Relaxed crystal structures

Y6AlSi2 (P-62m), relaxed in r2SCAN:
{"group": "P-62m", "cell": {"a": 7.92, "c": 4.361}, "sites": [["Y", "3f", 0.2631, 0, 0], ["Y", "3g", 0.5908, 0, 0.5], ["Si", "2c", "1/3", "2/3", 0], ["Al", "1b", 0, 0, 0.5]]}

ScMgGa2 (P4/mmm), relaxed in r2SCAN:
{"group": "P4/mmm", "cell": {"a": 4.221, "c": 4.028}, "sites": [["Sc", "1a", 0, 0, 0], ["Mg", "1c", 0.5, 0.5, 0], ["Ga", "2e", 0, 0.5, 0.5]]}

ScMgGa2 (P4/mmm), relaxed in r2SCAN:
{"group": "P4/mmm", "cell": {"a": 3.292, "c": 6.788}, "sites": [["Sc", "1a", 0, 0, 0], ["Mg", "1b", 0, 0, 0.5], ["Ga", "2h", 0.5, 0.5, 0.2631]]}
